Relaxed structures: LiCu3ZrTe4

Shear strain was applied to LiCu3ZrTe4 between [001] and [110]. The strain is the decrease of the right angle between them, in hundredths of a radian. Indices refer to the conventional cell of the ordered crystal (P-43m). Only the atoms relaxed in the strained cells.

LiCu3ZrTe4 (P-43m), relaxed in AM05 (Quantum ESPRESSO):
{"group": "P-43m", "cell": {"a": 6.125}, "sites": [["Cu", "3c", 0, 0.5, 0.5], ["Li", "1a", 0, 0, 0], ["Te", "4e", 0.2467, 0.2467, 0.2467], ["Zr", "1b", 0.5, 0.5, 0.5]]}

LiCu3ZrTe4 (P-43m), relaxed in LAK (VASP):
{"group": "P-43m", "cell": {"a": 6.296}, "sites": [["Cu", "3c", 0, 0.5, 0.5], ["Li", "1a", 0, 0, 0], ["Te", "4e", 0.2494, 0.2494, 0.2494], ["Zr", "1b", 0.5, 0.5, 0.5]]}

LiCu3ZrTe4 (P-43m), +1.2% shear strain between [001] and [110], relaxed in HSE06 (VASP):
{"group": "Cm", "cell": {"a": 8.78, "b": 8.78, "c": 6.208, "beta": 90.69}, "sites": [["Cu", "2a", 0.4996, 0, 0], ["Cu", "4b", 0.2502, 0.2493, 0.5], ["Li", "2a", 0.4966, 0.5, 0.9998], ["Te", "2a", 0.2488, 0, 0.2471], ["Te", "2a", 0.2505, 0.5, 0.2513], ["Te", "4b", 0.0018, 0.2492, 0.7508], ["Zr", "2a", 0.0006, 0.5, 0.5]]}

LiCu3ZrTe4 (P-43m), +1.2% shear strain between [001] and [110], relaxed in PBEsol (VASP):
{"group": "Cm", "cell": {"a": 8.627, "b": 8.627, "c": 6.1, "beta": 90.69}, "sites": [["Cu", "2a", 0.4997, 0, 0], ["Cu", "4b", 0.2503, 0.2494, 0.5], ["Li", "2a", 0.496, 0.5, 0.9999], ["Te", "2a", 0.2458, 0, 0.2439], ["Te", "2a", 0.2536, 0.5, 0.2484], ["Te", "4b", 0.0019, 0.2461, 0.7539], ["Zr", "2a", 0.0006, 0.5, 0.5]]}

LiCu3ZrTe4 (P-43m), +1.2% shear strain between [001] and [110], relaxed in r2SCAN (VASP):
{"group": "Cm", "cell": {"a": 8.736, "b": 8.736, "c": 6.178, "beta": 90.69}, "sites": [["Cu", "2a", 0.4996, 0, 0.0001], ["Cu", "4b", 0.2502, 0.2493, 0.5001], ["Li", "2a", 0.4965, 0.5, 0.9996], ["Te", "2a", 0.2473, 0, 0.2458], ["Te", "2a", 0.2521, 0.5, 0.2497], ["Te", "4b", 0.0016, 0.2477, 0.7524], ["Zr", "2a", 0.0008, 0.5, 0.5]]}

LiCu3ZrTe4 (P-43m), +2.4% shear strain between [001] and [110], relaxed in HSE06 (VASP):
{"group": "Cm", "cell": {"a": 8.78, "b": 8.78, "c": 6.209, "beta": 91.38}, "sites": [["Cu", "2a", 0.0008, 0.5, 0], ["Cu", "4b", 0.2496, 0.2513, 0.5], ["Li", "2a", 0.0072, 0, 0.0004], ["Te", "2a", 0.2497, 0, 0.7466], ["Te", "2a", 0.2515, 0.5, 0.7548], ["Te", "4b", 0.4965, 0.2508, 0.2491], ["Zr", "2a", 0.4986, 0, 0.5]]}

LiCu3ZrTe4 (P-43m), +2.4% shear strain between [001] and [110], relaxed in PBEsol (VASP):
{"group": "Cm", "cell": {"a": 8.628, "b": 8.627, "c": 6.101, "beta": 91.38}, "sites": [["Cu", "2a", 0.0006, 0.5, 0], ["Cu", "4b", 0.2494, 0.2512, 0.4999], ["Li", "2a", 0.0082, 0, 0.0006], ["Te", "2a", 0.2467, 0, 0.7492], ["Te", "2a", 0.2547, 0.5, 0.7583], ["Te", "4b", 0.4961, 0.2538, 0.246], ["Zr", "2a", 0.4988, 0, 0.5]]}

LiCu3ZrTe4 (P-43m), +2.4% shear strain between [001] and [110], relaxed in r2SCAN (VASP):
{"group": "Cm", "cell": {"a": 8.737, "b": 8.736, "c": 6.178, "beta": 91.38}, "sites": [["Cu", "2a", 0.001, 0.5, 0.9995], ["Cu", "4b", 0.2496, 0.2514, 0.4998], ["Li", "2a", 0.0069, 0, 0.0016], ["Te", "2a", 0.248, 0, 0.7482], ["Te", "2a", 0.2532, 0.5, 0.756], ["Te", "4b", 0.4966, 0.2521, 0.2475], ["Zr", "2a", 0.4985, 0, 0.5002]]}

LiCu3ZrTe4 (P-43m), +2.4% shear strain between [001] and [110], relaxed in AM05 (SIESTA):
{"group": "Cm", "cell": {"a": 8.739, "b": 8.739, "c": 6.18, "beta": 91.38}, "sites": [["Cu", "2a", 0.0008, 0.5, 0], ["Cu", "4b", 0.2494, 0.2516, 0.4999], ["Li", "2a", 0.0091, 0, 0.0009], ["Te", "2a", 0.2482, 0, 0.7471], ["Te", "2a", 0.2529, 0.5, 0.7569], ["Te", "4b", 0.4957, 0.2521, 0.2476], ["Zr", "2a", 0.4989, 0, 0.5001]]}

LiCu3ZrTe4 (P-43m), +3.6% shear strain between [001] and [110], relaxed in HSE06 (VASP):
{"group": "Cm", "cell": {"a": 8.781, "b": 8.78, "c": 6.209, "beta": 92.06}, "sites": [["Cu", "2a", 0.0012, 0.5, 0.0002], ["Cu", "4b", 0.2494, 0.2519, 0.5], ["Li", "2a", 0.0108, 0, 0.0006], ["Te", "2a", 0.2498, 0, 0.7446], ["Te", "2a", 0.2519, 0.5, 0.7567], ["Te", "4b", 0.4948, 0.2508, 0.249], ["Zr", "2a", 0.4979, 0, 0.5]]}

LiCu3ZrTe4 (P-43m), +3.6% shear strain between [001] and [110], relaxed in PBEsol (VASP):
{"group": "Cm", "cell": {"a": 8.629, "b": 8.627, "c": 6.101, "beta": 92.06}, "sites": [["Cu", "2a", 0.001, 0.5, 0.9999], ["Cu", "4b", 0.2491, 0.2518, 0.4998], ["Li", "2a", 0.0124, 0, 0.0014], ["Te", "2a", 0.2468, 0, 0.7468], ["Te", "2a", 0.2552, 0.5, 0.7605], ["Te", "4b", 0.4941, 0.2538, 0.2458], ["Zr", "2a", 0.4983, 0, 0.5001]]}

LiCu3ZrTe4 (P-43m), +3.6% shear strain between [001] and [110], relaxed in r2SCAN (VASP):
{"group": "Cm", "cell": {"a": 8.738, "b": 8.736, "c": 6.178, "beta": 92.06}, "sites": [["Cu", "2a", 0.0013, 0.5, 0.9999], ["Cu", "4b", 0.2493, 0.2521, 0.4999], ["Li", "2a", 0.0106, 0, 0.0012], ["Te", "2a", 0.2483, 0, 0.7462], ["Te", "2a", 0.2534, 0.5, 0.758], ["Te", "4b", 0.495, 0.2522, 0.2474], ["Zr", "2a", 0.4978, 0, 0.5]]}

LiCu3ZrTe4 (P-43m), +3.6% shear strain between [001] and [110], relaxed in AM05 (Quantum ESPRESSO):
{"group": "Cm", "cell": {"a": 8.663, "b": 8.661, "c": 6.125, "beta": 92.06}, "sites": [["Cu", "2a", 0.001, 0.5, 0.0002], ["Cu", "4b", 0.2493, 0.2518, 0.4999], ["Li", "2a", 0.0116, 0, 0.0007], ["Te", "2a", 0.2475, 0, 0.7465], ["Te", "2a", 0.2545, 0.5, 0.7598], ["Te", "4b", 0.4943, 0.2533, 0.2465], ["Zr", "2a", 0.4982, 0, 0.5]]}

LiCu3ZrTe4 (P-43m), +3.6% shear strain between [001] and [110], relaxed in LAK (VASP):
{"group": "Cm", "cell": {"a": 8.906, "b": 8.904, "c": 6.297, "beta": 92.06}, "sites": [["Cu", "2a", 0.0004, 0.5, 0.9998], ["Cu", "4b", 0.2493, 0.2504, 0.4988], ["Li", "2a", 0.0101, 0, 0.0023], ["Te", "2a", 0.25, 0, 0.7451], ["Te", "2a", 0.2521, 0.5, 0.756], ["Te", "4b", 0.4952, 0.2504, 0.2493], ["Zr", "2a", 0.4983, 0, 0.5007]]}
